Relaxed structures from a DFT study of As on Ga's site at the As core of the 90° Shockley partial in GaAs (F-43m)

They can include metastable forms and reference structures, such as a clean host or a free molecule. Learned potentials proposed many of the starting structures, and made any amorphous part.

The defect in the dipole's cell (As289Ga287, charge +2), relaxed in r2SCAN:
576
Lattice="19.6274 -19.6999 0.0151 21.968 19.6999 -0.0305 0 0 16.0337" pbc="T T T"
As 20.434 -16.822 0.012
Ga 22.723 -15.985 0.013
As 15.674 -13.538 0.014
As 22.624 -13.532 0.008
Ga 17.995 -12.712 0.014
As 10.981 -10.264 0.02
As 17.968 -10.251 0.009
Ga 20.287 -9.432 0.005
As 20.325 -6.973 0.004
As 27.214 -6.975 -0.001
Ga 22.644 -6.15 -0.001
Ga 29.519 -6.173 0.02
Ga 8.6 -6.13 0.016
Ga 15.702 -6.147 0.001
As 36.224 -3.792 -0.003
As 8.509 -3.666 0.019
As 15.825 -3.688 -0.003
As 29.602 -3.712 0.02
Ga 3.814 -2.871 0.015
Ga 18.186 -2.873 -0.001
As 18.521 -0.426 -0.003
Ga 1.114 0.424 0.016
As 35.425 2.815 0.027
As 21.14 2.873 -0.011
As 14.349 3.001 -0.006
Ga 37.743 3.702 -0.002
Ga 16.64 3.753 -0.007
As 30.609 6.078 0.006
As 16.708 6.186 0.002
As 23.582 6.164 -0.01
Ga 32.941 6.944 0.001
Ga 19.004 6.993 -0.007
Ga 25.913 6.974 -0.008
As 12.132 9.416 -0.013
As 19.024 9.438 0.002
As 25.949 9.436 -0.006
Ga 14.429 10.212 0.022
Ga 21.321 10.265 -0.007
Ga 28.275 10.253 0.004
As 21.283 12.721 -0.006
As 28.25 12.721 -0.007
Ga 16.685 13.464 -0.008
Ga 23.586 13.542 -0.011
As 23.477 16 -0.018
Ga 18.847 16.801 -0.012
As 3.466 -0.416 0.065
Ga 7.896 0.426 0.072
Ga 30.59 3.58 0.058
As 14.4 12.65 0.064
Ga 13.895 0.619 0.243
Ga 31.908 -2.913 0.292
As 32.646 -0.582 0.92
Ga 11.62 0.618 1.335
Ga 12.176 -6.066 1.947
As 12.234 -3.578 1.862
As 28.823 -0.473 1.932
Ga 24.332 0.427 1.917
As 10.963 2.936 1.903
Ga 8.701 7.018 1.949
As 16.981 -16.821 2.017
Ga 19.283 -15.983 2.018
As 19.169 -13.532 2.013
As 26.043 -13.499 1.99
Ga 14.469 -12.749 2.02
Ga 21.472 -12.709 2.009
As 14.466 -10.266 2.011
As 21.439 -10.256 2.006
As 28.308 -10.253 1.99
Ga 30.616 -9.5 2.001
Ga 9.817 -9.402 2.026
Ga 16.8 -9.436 2.015
Ga 23.741 -9.428 2.006
As 30.613 -7.075 2.006
As 16.841 -6.967 2.018
As 23.771 -6.977 2.003
As 9.828 -6.908 2.015
Ga 19.178 -6.154 2.009
Ga 26.076 -6.169 1.998
As 5.025 -3.675 2.026
As 19.305 -3.693 2.012
As 26.169 -3.714 1.993
Ga 21.645 -2.859 1.994
Ga 28.472 -2.925 2.005
Ga 14.671 -2.826 1.981
As 34.876 -0.679 1.951
As 21.97 -0.41 1.972
Ga 17.479 0.428 2.015
Ga 39.276 0.426 1.975
As 4.236 2.876 2.002
As 17.711 2.877 1.998
As 24.636 2.873 1.973
Ga 34.138 3.561 2.027
Ga 20.02 3.705 1.993
Ga 27.011 3.666 1.984
Ga 6.487 3.765 1.964
Ga 13.21 3.825 1.976
As 27.089 6.136 1.987
As 34.102 6.064 2.001
As 13.267 6.24 2.003
As 20.126 6.158 1.997
Ga 29.44 6.927 2.021
Ga 15.575 6.987 2.007
Ga 22.435 6.99 1.994
As 15.58 9.421 2.022
As 22.472 9.447 1.998
As 29.464 9.42 2.003
Ga 17.872 10.24 2.006
Ga 24.787 10.27 1.996
As 17.834 12.687 2.01
As 24.762 12.732 1.995
Ga 20.119 13.524 2
Ga 27.08 13.561 1.998
As 20.007 15.978 1.992
Ga 22.288 16.814 1.984
As 21.974 19.273 1.983
Ga 32.903 -6.309 2.123
Ga 35.169 -3.096 2.073
Ga 7.344 -2.809 2.062
As 15.175 -0.406 2.061
Ga 4.637 0.432 2.062
As 31.702 2.748 2.119
As 7.026 -0.353 2.201
As 32.893 -3.889 2.261
Ga 31.08 0.346 2.5
As 11.757 -0.37 3.67
Ga 11.17 -2.77 3.918
Ga 27.652 0.399 3.878
Ga 9.854 3.813 3.936
As 9.843 6.238 3.947
As 20.436 -16.822 4.022
Ga 22.724 -15.985 4.02
As 15.682 -13.54 4.018
As 22.615 -13.538 4.015
Ga 18.001 -12.714 4.016
Ga 24.905 -12.714 4.008
As 10.982 -10.265 4.025
As 17.973 -10.256 4.014
As 24.865 -10.271 4.008
Ga 27.16 -9.473 3.998
Ga 13.304 -9.394 4.006
Ga 20.291 -9.438 4.011
As 20.328 -6.981 4.008
As 27.161 -7.042 4.002
As 13.324 -6.904 3.985
Ga 29.47 -6.329 4.007
Ga 22.641 -6.152 4.004
Ga 15.68 -6.116 4.019
Ga 8.671 -6.021 4.025
As 29.466 -3.915 3.993
As 22.757 -3.697 3.998
As 15.774 -3.647 4.028
As 8.693 -3.508 4.03
Ga 3.789 -2.884 4.02
Ga 18.156 -2.853 4.011
Ga 25.072 -2.875 3.991
As 3.454 -0.427 4.021
As 25.345 -0.422 3.958
As 38.158 -0.433 3.967
Ga 1.128 0.427 4.003
Ga 20.856 0.426 4
Ga 35.807 0.411 3.971
As 28.147 2.826 4.009
As 35.432 2.848 4.006
As 14.288 2.883 3.962
As 21.147 2.874 3.992
As 7.571 2.993 3.989
Ga 16.586 3.695 3.999
Ga 23.482 3.707 3.98
Ga 37.759 3.704 3.987
As 16.682 6.145 4.01
As 23.593 6.167 3.99
Ga 32.94 6.942 4.006
Ga 12.136 7.021 4.005
Ga 18.984 6.965 4.002
Ga 25.924 6.988 3.987
As 12.129 9.445 4.009
As 19.012 9.416 4.007
As 25.968 9.458 3.994
Ga 14.444 10.185 4.041
Ga 21.31 10.252 4.004
Ga 28.3 10.292 3.998
As 21.274 12.708 4.004
As 28.305 12.779 3.995
Ga 16.708 13.447 4.044
Ga 23.576 13.531 3.998
As 23.459 15.987 3.992
Ga 18.88 16.809 4.008
As 36.283 -3.814 4.086
As 18.5 -0.407 4.056
Ga 14.059 0.42 4.056
Ga 30.567 3.613 4.1
As 30.596 6.098 4.059
As 14.434 12.608 4.084
Ga 31.682 -3.05 4.239
Ga 8.049 0.609 4.265
As 31.139 -0.653 4.796
Ga 10.318 0.611 5.35
As 28.826 -0.627 5.758
As 10.941 2.929 5.915
As 16.968 -16.823 6.028
Ga 19.275 -15.989 6.028
As 19.162 -13.536 6.025
As 26.042 -13.5 6.025
Ga 14.51 -12.701 6.02
Ga 21.467 -12.717 6.022
As 21.431 -10.264 6.018
As 28.308 -10.256 6.002
As 14.486 -10.234 6.007
Ga 30.611 -9.483 6.029
Ga 9.816 -9.4 6.026
Ga 16.816 -9.424 6.015
Ga 23.731 -9.441 6.01
As 30.607 -7.055 6.034
As 16.853 -6.964 6.01
As 23.753 -6.993 6.01
As 9.828 -6.908 6.027
Ga 19.186 -6.152 6.01
Ga 26.058 -6.204 6.007
Ga 12.174 -6.064 6.008
As 26.121 -3.76 6.004
As 5.002 -3.7 6.018
As 19.308 -3.695 6.005
As 12.227 -3.571 6.005
Ga 28.419 -3.031 5.975
Ga 35.091 -2.954 6.035
Ga 21.643 -2.864 6.001
Ga 7.314 -2.832 6.016
As 34.807 -0.488 5.962
As 21.957 -0.416 5.998
Ga 4.481 0.434 6.048
Ga 24.275 0.443 5.968
Ga 39.296 0.426 5.968
As 4.231 2.886 6.012
As 17.694 2.869 6.007
As 24.609 2.885 5.991
Ga 13.232 3.727 5.973
Ga 20.014 3.693 5.996
Ga 26.966 3.704 5.977
Ga 34.245 3.692 6.032
Ga 6.496 3.765 6.02
As 13.256 6.169 5.993
As 20.122 6.15 6.005
As 27.071 6.164 5.998
As 34.157 6.153 6.008
Ga 8.705 7.009 5.968
Ga 15.558 6.958 6.019
Ga 22.434 6.979 5.997
Ga 29.414 6.979 6.027
As 15.58 9.394 6.042
As 22.469 9.437 6.005
As 29.454 9.453 6.012
Ga 17.877 10.208 6.022
Ga 24.785 10.257 6
As 17.855 12.648 6.034
As 24.753 12.718 6.001
Ga 20.128 13.523 6.014
Ga 27.07 13.541 5.995
As 20.027 15.98 6.014
Ga 22.305 16.821 6.006
As 22.01 19.282 5.989
Ga 32.906 -6.301 6.09
Ga 14.638 -2.795 6.056
As 6.777 -0.412 6.101
Ga 17.329 0.427 6.062
As 31.917 2.826 6.116
As 32.878 -3.869 6.168
As 14.931 -0.342 6.193
Ga 32.571 0.445 6.427
As 10.19 -0.398 7.675
Ga 27.829 0.426 7.842
Ga 10.828 -2.795 7.92
As 25.453 -0.417 7.913
Ga 35.932 0.388 7.919
Ga 9.869 3.781 7.933
As 20.436 -16.822 8.034
Ga 22.724 -15.987 8.032
As 15.681 -13.53 8.029
As 22.623 -13.534 8.026
Ga 18.001 -12.707 8.03
Ga 24.903 -12.674 8.018
As 10.98 -10.253 8.035
As 17.969 -10.248 8.025
As 24.878 -10.233 8.016
Ga 13.313 -9.42 8.015
Ga 20.288 -9.432 8.022
Ga 27.182 -9.435 8.006
As 20.321 -6.974 8.02
As 27.201 -6.989 8.013
As 13.353 -6.945 7.993
Ga 22.638 -6.152 8.015
Ga 29.506 -6.205 8.029
Ga 8.6 -6.127 8.033
Ga 15.702 -6.145 8.018
As 36.238 -3.798 8.023
As 8.509 -3.663 8.036
As 15.825 -3.687 8.015
As 22.754 -3.692 8.01
As 29.559 -3.749 8.016
Ga 3.818 -2.873 8.038
Ga 18.185 -2.873 8.017
Ga 25.071 -2.863 7.998
As 18.517 -0.426 8.014
As 38.233 -0.438 7.988
Ga 20.843 0.427 7.993
As 35.45 2.825 8.021
As 7.623 2.891 8.003
As 21.135 2.873 8.004
As 28.17 2.861 7.952
As 14.349 3.001 8.011
Ga 30.575 3.636 8.043
Ga 23.467 3.711 7.995
Ga 37.76 3.713 8.011
Ga 16.641 3.752 8.012
As 30.594 6.116 8.02
As 9.838 6.21 7.966
As 16.709 6.185 8.024
As 23.579 6.166 8.006
Ga 12.138 6.984 7.995
Ga 19.006 6.988 8.016
Ga 25.909 6.98 8.004
Ga 32.936 6.958 8.006
As 12.134 9.412 8.004
As 19.027 9.432 8.03
As 25.947 9.441 8.009
Ga 14.434 10.199 8.043
Ga 21.324 10.263 8.014
Ga 28.272 10.262 8.017
As 21.287 12.718 8.02
As 28.249 12.728 8.009
Ga 16.693 13.46 8.019
Ga 23.589 13.54 8.011
As 23.482 15.998 8.011
Ga 18.858 16.798 8.012
As 3.471 -0.418 8.093
Ga 1.122 0.424 8.053
Ga 7.895 0.425 8.088
As 14.41 12.635 8.084
Ga 31.872 -3.036 8.216
Ga 13.897 0.618 8.261
As 32.44 -0.643 8.68
Ga 11.621 0.618 9.351
As 34.701 -0.617 9.785
As 12.235 -3.577 9.88
As 28.724 -0.465 9.892
Ga 24.306 0.431 9.936
As 10.964 2.936 9.92
As 16.985 -16.817 10.036
Ga 19.289 -15.981 10.038
As 19.169 -13.53 10.031
As 26.043 -13.5 10.008
Ga 14.471 -12.745 10.032
Ga 21.473 -12.708 10.027
As 14.466 -10.263 10.026
As 21.438 -10.256 10.024
As 28.306 -10.255 10.007
Ga 30.615 -9.507 10.018
Ga 9.817 -9.399 10.043
Ga 16.801 -9.435 10.032
Ga 23.74 -9.429 10.023
As 30.606 -7.082 10.021
As 16.84 -6.966 10.036
As 23.767 -6.978 10.018
As 9.829 -6.905 10.033
Ga 19.177 -6.155 10.028
Ga 26.072 -6.172 10.012
Ga 12.177 -6.065 9.965
As 5.029 -3.676 10.049
As 19.303 -3.693 10.032
As 26.159 -3.715 10.002
Ga 35.108 -3.035 10.035
Ga 21.641 -2.86 10.016
Ga 28.462 -2.931 10.008
Ga 14.672 -2.825 9.999
As 21.955 -0.411 9.993
Ga 17.482 0.427 10.036
Ga 39.258 0.43 10.016
As 4.237 2.876 10.022
As 17.712 2.875 10.018
As 24.625 2.876 9.988
Ga 34.149 3.58 10.007
Ga 20.021 3.701 10.014
Ga 26.995 3.677 9.982
Ga 6.488 3.765 9.982
Ga 13.211 3.825 9.993
As 27.082 6.144 10.001
As 34.098 6.077 10.004
As 13.268 6.241 10.021
As 20.129 6.153 10.019
Ga 8.7 7.016 9.967
Ga 15.575 6.988 10.029
Ga 22.437 6.987 10.013
Ga 29.428 6.951 10.031
As 15.579 9.423 10.048
As 22.475 9.445 10.019
As 29.46 9.436 10.02
Ga 17.871 10.242 10.031
Ga 24.789 10.269 10.015
As 17.831 12.692 10.039
As 24.765 12.73 10.017
Ga 20.118 13.525 10.023
Ga 27.082 13.561 10.019
As 20.003 15.981 10.021
Ga 22.286 16.816 10.011
As 21.961 19.274 10.016
Ga 32.894 -6.316 10.127
Ga 7.348 -2.81 10.082
As 15.177 -0.406 10.08
Ga 4.643 0.432 10.084
As 31.689 2.793 10.085
As 32.864 -3.888 10.237
As 7.031 -0.353 10.22
Ga 30.966 0.434 10.262
As 11.756 -0.37 11.688
Ga 11.171 -2.77 11.937
Ga 27.634 0.41 11.883
Ga 35.635 0.42 11.929
As 20.438 -16.821 12.042
Ga 22.726 -15.983 12.039
As 15.673 -13.543 12.033
As 22.616 -13.537 12.032
Ga 17.997 -12.716 12.033
Ga 24.906 -12.713 12.026
As 10.982 -10.268 12.041
As 17.971 -10.258 12.031
As 24.865 -10.269 12.025
Ga 27.16 -9.471 12.014
Ga 13.304 -9.396 12.023
Ga 20.29 -9.439 12.028
As 20.329 -6.981 12.026
As 27.159 -7.038 12.017
As 13.324 -6.905 12.003
Ga 29.468 -6.328 12.022
Ga 22.643 -6.152 12.023
Ga 15.68 -6.117 12.037
Ga 8.673 -6.022 12.045
As 29.46 -3.911 12.001
As 22.763 -3.696 12.017
As 15.774 -3.648 12.047
As 8.695 -3.51 12.049
Ga 3.79 -2.883 12.04
Ga 18.157 -2.854 12.032
Ga 25.081 -2.874 12.011
As 3.453 -0.426 12.04
As 25.336 -0.42 11.972
As 38.041 -0.429 11.966
Ga 1.126 0.427 12.024
Ga 20.86 0.424 12.028
As 28.127 2.835 12.008
As 14.289 2.883 11.98
As 21.15 2.872 12.014
As 35.413 2.863 12
As 7.574 2.994 12.007
Ga 16.587 3.694 12.018
Ga 23.484 3.705 12.001
Ga 37.758 3.701 11.998
Ga 9.857 3.815 11.953
As 16.683 6.145 12.029
As 9.845 6.241 11.965
As 23.595 6.165 12.011
Ga 32.941 6.938 12.019
Ga 12.137 7.025 12.023
Ga 18.985 6.964 12.021
Ga 25.925 6.987 12.007
As 12.128 9.45 12.028
As 19.014 9.415 12.026
As 25.97 9.456 12.014
Ga 21.312 10.251 12.022
Ga 28.301 10.292 12.022
As 21.275 12.707 12.023
As 28.307 12.778 12.016
Ga 16.681 13.49 12.049
Ga 23.577 13.53 12.017
As 23.46 15.987 12.012
Ga 18.843 16.822 12.018
As 36.222 -3.752 12.073
As 18.503 -0.409 12.079
Ga 14.059 0.42 12.074
Ga 30.53 3.633 12.064
As 30.59 6.111 12.062
Ga 14.437 10.204 12.06
As 14.415 12.635 12.106
Ga 31.68 -3.053 12.221
Ga 8.053 0.611 12.282
As 31.119 -0.62 12.505
Ga 10.322 0.613 13.371
As 28.89 -0.606 13.713
As 10.943 2.932 13.933
As 16.955 -16.821 14.043
Ga 19.268 -15.99 14.043
As 19.159 -13.537 14.041
As 26.044 -13.497 14.042
Ga 14.504 -12.709 14.039
Ga 21.466 -12.716 14.038
As 21.433 -10.261 14.035
As 28.309 -10.251 14.02
As 14.482 -10.24 14.025
Ga 30.61 -9.474 14.048
Ga 9.818 -9.407 14.046
Ga 16.814 -9.428 14.033
Ga 23.735 -9.436 14.027
As 16.853 -6.966 14.027
As 23.763 -6.986 14.028
As 9.829 -6.913 14.046
Ga 19.187 -6.153 14.028
Ga 26.07 -6.191 14.027
Ga 12.174 -6.067 14.026
As 5.004 -3.701 14.035
As 19.313 -3.696 14.023
As 26.152 -3.743 14.021
As 12.226 -3.573 14.022
Ga 28.461 -3.01 14.002
Ga 21.651 -2.865 14.022
Ga 7.316 -2.833 14.034
As 21.976 -0.416 14.025
As 34.684 -0.444 14.014
Ga 24.302 0.439 14.002
Ga 39.24 0.426 13.963
As 4.234 2.888 14.029
As 17.695 2.868 14.025
As 24.616 2.883 14.013
Ga 13.233 3.73 13.99
Ga 20.016 3.692 14.016
Ga 26.972 3.699 13.999
Ga 34.256 3.673 14.046
Ga 6.498 3.767 14.038
As 20.124 6.149 14.023
As 34.15 6.138 14.027
As 13.256 6.173 14.01
As 27.075 6.158 14.018
Ga 8.706 7.014 13.985
Ga 15.556 6.966 14.033
Ga 22.436 6.978 14.016
As 22.471 9.436 14.022
As 29.458 9.441 14.033
Ga 17.87 10.223 14.029
Ga 24.786 10.255 14.019
As 17.84 12.669 14.032
As 24.755 12.716 14.018
Ga 20.118 13.529 14.024
Ga 27.071 13.539 14.014
As 20.007 15.988 14.017
Ga 22.289 16.825 14.013
As 21.972 19.285 13.989
As 30.599 -7.044 14.054
Ga 32.885 -6.261 14.116
Ga 35.03 -2.949 14.057
Ga 14.637 -2.796 14.073
As 6.781 -0.412 14.117
Ga 4.486 0.436 14.062
Ga 17.329 0.426 14.081
As 31.899 2.853 14.058
Ga 29.42 6.963 14.053
As 15.575 9.404 14.055
As 32.815 -3.817 14.218
As 14.931 -0.343 14.21
As 32.309 0.351 14.436
As 10.19 -0.399 15.693
Ga 10.828 -2.797 15.937
As 25.517 -0.422 15.937
Ga 27.921 0.416 15.898
Ga 24.905 -12.669 16.034
As 24.883 -10.228 16.033
Ga 13.313 -9.425 16.033
Ga 27.187 -9.424 16.024
As 13.353 -6.949 16.01
As 22.768 -3.69 16.027
Ga 25.092 -2.863 16.018
As 38.202 -0.437 15.986
Ga 20.849 0.426 16.011
Ga 35.876 0.373 16.015
As 7.624 2.892 16.02
As 28.183 2.853 15.977
Ga 23.473 3.71 16.016
Ga 9.87 3.783 15.95
As 9.838 6.212 15.983
Ga 12.138 6.988 16.012
